Relaxed structures: Pm-3m SrMg(110) on Pm-3m FeNi3(100)

3 cells of SrMg(110) on 6 of FeNi3(100), with [1-11] along [010]; the film is strained by +2.7% and −3.2% in the plane and −0.5% along its normal. The learned potential PET-MAD placed the film on the substrate, for up to three pairs of terminations. DFT then relaxed up to 6 Å on each side of the interface, with the rest of the substrate held and the rest of the film rigid, and the same atoms of each slab alone.

The interface (24 Fe, 12 Mg, 72 Ni and 12 Sr atoms), relaxed in r2SCAN+rVV10:
120
Lattice="7.0092 0 0 0 10.5138 0 0 0 38.4" pbc="T T F"
Fe 0 0 7.447
Fe 3.505 0 7.447
Ni 1.752 1.752 7.447
Ni 5.257 1.752 7.447
Fe 0 3.505 7.447
Fe 3.505 3.505 7.447
Ni 1.752 5.257 7.447
Ni 5.257 5.257 7.447
Fe 0 7.009 7.447
Fe 3.505 7.009 7.447
Ni 1.752 8.761 7.447
Ni 5.257 8.761 7.447
Ni 1.752 0 9.199
Ni 5.257 0 9.199
Ni 0 1.752 9.199
Ni 3.505 1.752 9.199
Ni 1.752 3.505 9.199
Ni 5.257 3.505 9.199
Ni 0 5.257 9.199
Ni 3.505 5.257 9.199
Ni 1.752 7.009 9.199
Ni 5.257 7.009 9.199
Ni 0 8.761 9.199
Ni 3.505 8.761 9.199
Fe 0 0 10.952
Fe 3.505 0 10.952
Ni 1.752 1.752 10.952
Ni 5.257 1.752 10.952
Fe 0 3.505 10.952
Fe 3.505 3.505 10.952
Ni 1.752 5.257 10.952
Ni 5.257 5.257 10.952
Fe 0 7.009 10.952
Fe 3.505 7.009 10.952
Ni 1.752 8.761 10.952
Ni 5.257 8.761 10.952
Ni 1.752 0 12.704
Ni 5.257 0 12.704
Ni 0 1.752 12.704
Ni 3.505 1.752 12.704
Ni 1.752 3.505 12.704
Ni 5.257 3.505 12.704
Ni 0 5.257 12.704
Ni 3.505 5.257 12.704
Ni 1.752 7.009 12.704
Ni 5.257 7.009 12.704
Ni 0 8.761 12.704
Ni 3.505 8.761 12.704
Fe 0 0 14.456
Fe 3.505 0 14.456
Ni 1.752 1.752 14.456
Ni 5.257 1.752 14.456
Fe 0 3.505 14.456
Fe 3.505 3.505 14.456
Ni 1.752 5.257 14.456
Ni 5.257 5.257 14.456
Fe 0 7.009 14.456
Fe 3.505 7.009 14.456
Ni 1.752 8.761 14.456
Ni 5.257 8.761 14.456
Ni 1.755 0.001 16.201
Ni 5.259 0.001 16.205
Ni 3.509 1.752 16.204
Ni 7.006 1.752 16.204
Ni 1.75 3.503 16.201
Ni 5.255 3.504 16.205
Ni 3.501 5.256 16.202
Ni 7.006 5.256 16.203
Ni 1.753 7.009 16.203
Ni 5.257 7.009 16.199
Ni 0.004 8.762 16.202
Ni 3.508 8.762 16.203
Ni 1.753 1.752 17.923
Ni 1.739 5.248 17.937
Ni 5.243 5.267 17.932
Ni 1.767 8.771 17.937
Ni 5.272 8.752 17.932
Fe 0.002 0 18.006
Fe 3.511 0.004 18.011
Ni 5.257 1.753 17.954
Fe 3.504 3.505 18.007
Fe 7.004 3.501 18.01
Fe 3.508 7.006 18.003
Fe 7.007 7.012 18.003
Ni 1.754 0.012 19.649
Ni 1.752 3.493 19.649
Ni 3.474 5.26 19.648
Ni 6.984 5.259 19.638
Ni 1.753 7.01 19.626
Ni 0.033 8.759 19.648
Ni 3.532 8.759 19.639
Ni 0.004 1.754 19.655
Ni 3.502 1.751 19.655
Ni 5.248 3.526 19.656
Ni 5.258 7.009 19.688
Ni 5.267 10.493 19.656
Mg 1.75 1.754 21.669
Mg 5.043 5.317 21.687
Mg 5.477 8.702 21.686
Sr 5.252 1.754 22.099
Sr 1.45 5.176 22.081
Sr 2.057 8.853 22.084
Mg 6.524 3.703 24.823
Mg 3.946 10.347 24.83
Sr 5.222 7.018 24.956
Sr 0.447 0.105 25.1
Sr 3.014 3.41 25.104
Mg 1.715 7.016 25.166
Sr 5.23 1.759 27.921
Sr 0.557 5.264 27.921
Sr 2.894 8.768 27.921
Mg 1.728 1.758 28.081
Mg 4.065 5.263 28.081
Mg 6.401 8.768 28.081
Mg 4.065 0.005 30.695
Mg 6.401 3.509 30.695
Mg 1.728 7.014 30.695
Sr 0.56 0.004 30.978
Sr 2.896 3.508 30.978
Sr 5.232 7.013 30.978

The strained slab of Pm-3m SrMg(110) alone (12 Mg and 12 Sr atoms), relaxed in r2SCAN+rVV10:
24
Lattice="7.0092 0 0 0 10.5138 0 0 0 22.4" pbc="T T F"
Sr 5.227 1.757 6.68
Sr 0.554 5.262 6.68
Sr 2.891 8.767 6.68
Mg 1.723 1.758 7.042
Mg 4.059 5.262 7.042
Mg 6.396 8.767 7.042
Mg 4.058 0.006 9.546
Mg 6.395 3.51 9.546
Mg 1.722 7.015 9.546
Sr 0.553 0.007 9.793
Sr 2.89 3.511 9.793
Sr 5.226 7.016 9.793
Sr 5.222 1.761 12.639
Sr 0.549 5.266 12.639
Sr 2.885 8.77 12.639
Mg 1.72 1.76 12.8
Mg 4.056 5.265 12.8
Mg 6.393 8.769 12.8
Mg 4.056 0.006 15.414
Mg 6.393 3.511 15.414
Mg 1.72 7.016 15.414
Sr 0.551 0.005 15.697
Sr 2.888 3.51 15.697
Sr 5.224 7.014 15.697

The interface (24 Fe, 12 Mg, 72 Ni and 12 Sr atoms), relaxed in r2SCAN+rVV10:
120
Lattice="7.0092 0 0 0 10.5138 0 0 0 38.4" pbc="T T F"
Ni 1.752 0 7.345
Ni 5.257 0 7.345
Ni 0 1.752 7.345
Ni 3.505 1.752 7.345
Ni 1.752 3.505 7.345
Ni 5.257 3.505 7.345
Ni 0 5.257 7.345
Ni 3.505 5.257 7.345
Ni 1.752 7.009 7.345
Ni 5.257 7.009 7.345
Ni 0 8.761 7.345
Ni 3.505 8.761 7.345
Fe 0 0 9.097
Fe 3.505 0 9.097
Ni 1.752 1.752 9.097
Ni 5.257 1.752 9.097
Fe 0 3.505 9.097
Fe 3.505 3.505 9.097
Ni 1.752 5.257 9.097
Ni 5.257 5.257 9.097
Fe 0 7.009 9.097
Fe 3.505 7.009 9.097
Ni 1.752 8.761 9.097
Ni 5.257 8.761 9.097
Ni 1.752 0 10.85
Ni 5.257 0 10.85
Ni 0 1.752 10.85
Ni 3.505 1.752 10.85
Ni 1.752 3.505 10.85
Ni 5.257 3.505 10.85
Ni 0 5.257 10.85
Ni 3.505 5.257 10.85
Ni 1.752 7.009 10.85
Ni 5.257 7.009 10.85
Ni 0 8.761 10.85
Ni 3.505 8.761 10.85
Fe 0 0 12.602
Fe 3.505 0 12.602
Ni 1.752 1.752 12.602
Ni 5.257 1.752 12.602
Fe 0 3.505 12.602
Fe 3.505 3.505 12.602
Ni 1.752 5.257 12.602
Ni 5.257 5.257 12.602
Fe 0 7.009 12.602
Fe 3.505 7.009 12.602
Ni 1.752 8.761 12.602
Ni 5.257 8.761 12.602
Ni 1.752 0 14.354
Ni 5.257 0 14.354
Ni 0 1.752 14.354
Ni 3.505 1.752 14.354
Ni 1.752 3.505 14.354
Ni 5.257 3.505 14.354
Ni 0 5.257 14.354
Ni 3.505 5.257 14.354
Ni 1.752 7.009 14.354
Ni 5.257 7.009 14.354
Ni 0 8.761 14.354
Ni 3.505 8.761 14.354
Fe 0.001 0.011 16.105
Fe 3.504 0.007 16.113
Ni 1.755 1.759 16.11
Ni 5.253 1.758 16.11
Fe 3.502 3.503 16.125
Fe 7.006 3.497 16.12
Ni 1.747 5.245 16.104
Ni 5.253 5.246 16.104
Fe 3.502 7 16.097
Fe 7.007 7.003 16.106
Ni 1.754 8.764 16.096
Ni 5.256 8.765 16.093
Ni 1.754 6.994 17.842
Ni 5.245 6.999 17.842
Ni 3.516 8.747 17.828
Ni 7.006 8.77 17.82
Ni 1.752 0.017 17.857
Ni 5.258 0.013 17.862
Ni 0.002 1.746 17.879
Ni 3.506 1.75 17.892
Ni 1.75 3.498 17.892
Ni 5.251 3.497 17.883
Ni 6.997 5.25 17.861
Ni 3.486 5.267 17.864
Ni 5.274 8.746 19.504
Ni 1.752 8.755 19.457
Ni 1.758 1.718 19.623
Ni 5.263 1.751 19.613
Fe 0.009 3.516 19.624
Fe 3.489 3.531 19.629
Ni 1.721 5.29 19.585
Ni 5.226 5.27 19.551
Fe 6.998 7.03 19.593
Fe 3.51 10.439 19.619
Fe 3.499 7.063 19.729
Fe 6.986 10.45 19.66
Mg 0.109 1.697 21.796
Mg 2.933 5.353 21.863
Mg 4.731 8.558 21.935
Sr 3.651 1.72 22.235
Sr 6.34 5.192 22.233
Sr 1.286 8.738 22.216
Sr 1.407 3.437 25.134
Mg 4.908 3.504 25.066
Sr 3.709 6.956 25.099
Mg 2.529 10.428 25.127
Sr 6.024 10.487 25.096
Mg 0.188 6.992 25.181
Sr 3.719 1.704 28.019
Sr 6.055 5.209 28.019
Sr 1.383 8.714 28.019
Mg 0.217 1.704 28.18
Mg 2.554 5.208 28.18
Mg 4.89 8.713 28.18
Mg 4.89 3.455 30.794
Mg 0.217 6.959 30.794
Mg 2.554 10.464 30.794
Sr 1.385 3.454 31.076
Sr 3.721 6.958 31.076
Sr 6.058 10.463 31.076
